Relaxed structures: I4/m CsAgO(110) on P63/mmc MoTe2(0001)

2 cells of CsAgO(110) on 8 of MoTe2(0001), with [001] along [1-100]; the film is strained by −0.1% and −0.9% in the plane and +0.6% along its normal. The learned potential PET-MAD placed the film on the substrate, for up to three pairs of terminations. DFT then relaxed up to 6 Å on each side of the interface, with the rest of the substrate held and the rest of the film rigid, and the same atoms of each slab alone.

The interface (24 Ag, 24 Cs, 32 Mo, 24 O and 64 Te atoms), relaxed in r2SCAN+rVV10:
168
Lattice="0 6.1415 0 -14.1833 0 0 0 0 60.48" pbc="T T F"
Te -12.415 1.024 6.561
Te -8.869 1.024 6.561
Te -5.324 1.024 6.561
Te -1.778 1.024 6.561
Te -10.642 4.094 6.561
Te -7.097 4.094 6.561
Te -3.551 4.094 6.561
Te -0.005 4.094 6.561
Mo -10.644 2.048 8.351
Mo -7.099 2.048 8.351
Mo -3.553 2.048 8.351
Mo -0.007 2.048 8.351
Mo -12.417 5.119 8.351
Mo -8.871 5.119 8.351
Mo -5.326 5.119 8.351
Mo -1.78 5.119 8.351
Te -12.416 1.024 10.145
Te -8.87 1.024 10.145
Te -5.325 1.024 10.145
Te -1.779 1.024 10.145
Te -10.643 4.094 10.145
Te -7.098 4.094 10.145
Te -3.552 4.094 10.145
Te -0.006 4.094 10.145
Te -10.637 2.047 13.623
Te -7.092 2.047 13.623
Te -3.546 2.047 13.623
Te 0 2.047 13.623
Te -12.41 5.118 13.623
Te -8.865 5.118 13.623
Te -5.319 5.118 13.623
Te -1.773 5.118 13.623
Mo -12.41 1.024 15.418
Mo -8.865 1.024 15.418
Mo -5.319 1.024 15.418
Mo -1.773 1.024 15.418
Mo -10.637 4.094 15.418
Mo -7.092 4.094 15.418
Mo -3.546 4.094 15.418
Mo 0 4.094 15.418
Te -10.637 2.047 17.213
Te -7.092 2.047 17.213
Te -3.546 2.047 17.213
Te 0 2.047 17.213
Te -12.41 5.118 17.213
Te -8.865 5.118 17.213
Te -5.319 5.118 17.213
Te -1.773 5.118 17.213
Te -12.41 1.024 20.742
Te -8.865 1.024 20.742
Te -5.319 1.024 20.742
Te -1.773 1.024 20.742
Te -10.637 4.094 20.742
Te -7.092 4.094 20.742
Te -3.546 4.094 20.742
Te 0 4.094 20.742
Mo -10.637 2.047 22.538
Mo -7.092 2.047 22.538
Mo -3.546 2.047 22.538
Mo 0 2.047 22.538
Mo -12.41 5.118 22.538
Mo -8.865 5.118 22.538
Mo -5.319 5.118 22.538
Mo -1.773 5.118 22.538
Te -12.41 1.024 24.333
Te -8.865 1.024 24.333
Te -5.319 1.024 24.333
Te -1.773 1.024 24.333
Te -10.637 4.094 24.333
Te -7.092 4.094 24.333
Te -3.546 4.094 24.333
Te 0 4.094 24.333
Te -10.631 2.047 27.824
Te -7.083 2.034 27.831
Te -3.55 2.043 27.823
Te -14.178 2.052 27.82
Te -12.397 5.12 27.816
Te -8.855 5.106 27.831
Te -5.312 5.109 27.827
Te -1.769 5.117 27.823
Mo -12.405 1.022 29.613
Mo -8.863 1.017 29.619
Mo -5.309 1.007 29.63
Mo -1.773 1.03 29.612
Mo -14.164 4.104 29.614
Mo -10.64 4.091 29.626
Mo -7.077 4.082 29.624
Mo -3.542 4.088 29.621
Te -10.642 2.049 31.413
Te -7.086 2.023 31.411
Te -3.542 2.036 31.417
Te -14.181 2.064 31.395
Te -12.402 5.122 31.424
Te -8.857 5.101 31.407
Te -5.304 5.107 31.43
Te -1.757 5.128 31.398
Cs -6.986 3.679 34.849
Cs -14.073 0.476 34.864
Cs -9.619 0.567 34.861
Cs -2.543 3.583 34.865
O -2.717 0.511 35.049
Ag -4.758 0.564 34.971
O -13.896 3.547 35.05
Ag -11.854 3.588 34.968
O -9.812 3.636 35.047
O -6.799 0.61 35.05
Ag -2.745 0.518 37.09
Ag -6.767 0.571 37.091
Ag -13.862 3.575 37.09
Ag -9.839 3.616 37.089
O -6.795 0.533 39.142
O -2.715 0.525 39.142
O -13.886 3.602 39.141
O -9.807 3.598 39.141
Ag -4.755 0.528 39.157
Ag -11.847 3.6 39.157
Cs -13.987 0.534 39.262
Cs -9.707 0.527 39.271
Cs -6.895 3.605 39.262
Cs -2.615 3.598 39.271
Cs -6.888 0.538 42.1
Cs -2.611 0.532 42.108
Cs -13.98 3.609 42.1
Cs -9.702 3.603 42.108
O -13.88 0.533 42.228
Ag -11.839 0.539 42.229
O -9.797 0.538 42.241
O -6.788 3.604 42.228
Ag -4.747 3.61 42.229
O -2.705 3.609 42.241
Ag -13.89 0.533 44.277
Ag -9.801 0.526 44.291
Ag -6.799 3.604 44.277
Ag -2.71 3.597 44.291
O -13.892 0.529 46.325
Ag -11.85 0.531 46.338
O -9.809 0.533 46.34
O -6.8 3.6 46.325
Ag -4.759 3.602 46.338
O -2.717 3.604 46.34
Cs -6.895 0.534 46.46
Cs -2.615 0.527 46.468
Cs -13.987 3.605 46.46
Cs -9.707 3.598 46.468
Cs -13.98 0.538 49.297
Cs -9.702 0.532 49.305
Cs -6.888 3.609 49.297
Cs -2.611 3.603 49.305
O -6.788 0.533 49.426
Ag -4.747 0.539 49.426
O -2.705 0.538 49.439
O -13.88 3.604 49.426
Ag -11.839 3.61 49.426
O -9.797 3.609 49.439
Ag -6.809 0.541 51.476
Ag -2.695 0.54 51.486
Ag -13.9 3.612 51.476
Ag -9.786 3.611 51.486
Ag -4.756 0.55 53.549
O -2.703 0.538 53.529
O -6.805 0.557 53.52
O -13.897 3.628 53.52
Ag -11.847 3.62 53.549
O -9.794 3.609 53.529
Cs -14.085 0.549 53.915
Cs -9.599 0.545 53.912
Cs -6.993 3.62 53.915
Cs -2.507 3.616 53.912

The strained slab of I4/m CsAgO(110) alone (24 Ag, 24 Cs and 24 O atoms), relaxed in r2SCAN+rVV10:
72
Lattice="0 6.1415 0 -14.1833 0 0 0 0 33.6" pbc="T T F"
Cs -14.095 0.543 7.239
Cs -9.602 0.548 7.248
Cs -7.003 3.621 7.24
Cs -2.51 3.612 7.25
Ag -4.755 0.547 7.529
O -2.711 0.539 7.55
O -6.801 0.556 7.548
O -13.892 3.616 7.548
Ag -11.847 3.617 7.529
O -9.802 3.618 7.55
Ag -6.788 0.545 9.595
Ag -2.719 0.532 9.597
Ag -13.879 3.611 9.595
Ag -9.811 3.607 9.597
O -6.793 0.534 11.644
O -2.709 0.526 11.646
O -13.885 3.605 11.644
O -9.8 3.597 11.646
Ag -4.751 0.53 11.652
Ag -11.842 3.601 11.652
Cs -13.981 0.535 11.78
Cs -9.7 0.527 11.789
Cs -6.889 3.605 11.78
Cs -2.609 3.598 11.789
Cs -6.882 0.539 14.618
Cs -2.605 0.533 14.625
Cs -13.974 3.61 14.618
Cs -9.696 3.604 14.625
O -13.874 0.533 14.746
Ag -11.833 0.54 14.746
O -6.782 3.604 14.746
Ag -4.741 3.61 14.746
O -9.791 0.538 14.759
O -2.699 3.609 14.759
Ag -13.884 0.534 16.794
Ag -9.795 0.526 16.809
Ag -6.793 3.604 16.794
Ag -2.704 3.597 16.809
O -13.886 0.53 18.843
O -6.794 3.601 18.843
Ag -11.844 0.531 18.856
O -9.803 0.533 18.858
Ag -4.753 3.602 18.856
O -2.711 3.604 18.858
Cs -6.889 0.535 18.977
Cs -2.609 0.527 18.986
Cs -13.981 3.605 18.977
Cs -9.7 3.598 18.986
Cs -13.974 0.539 21.815
Cs -9.696 0.533 21.823
Cs -6.882 3.61 21.815
Cs -2.605 3.604 21.823
O -6.782 0.533 21.943
Ag -4.741 0.54 21.944
O -13.874 3.604 21.943
Ag -11.833 3.61 21.944
O -2.699 0.538 21.956
O -9.791 3.609 21.956
Ag -6.803 0.542 23.993
Ag -2.688 0.54 24.004
Ag -13.894 3.612 23.993
Ag -9.78 3.611 24.004
O -2.697 0.538 26.047
O -6.799 0.557 26.037
O -13.891 3.628 26.037
O -9.788 3.609 26.047
Ag -4.75 0.55 26.067
Ag -11.841 3.621 26.067
Cs -14.079 0.55 26.433
Cs -9.593 0.546 26.429
Cs -6.987 3.62 26.433
Cs -2.501 3.616 26.429
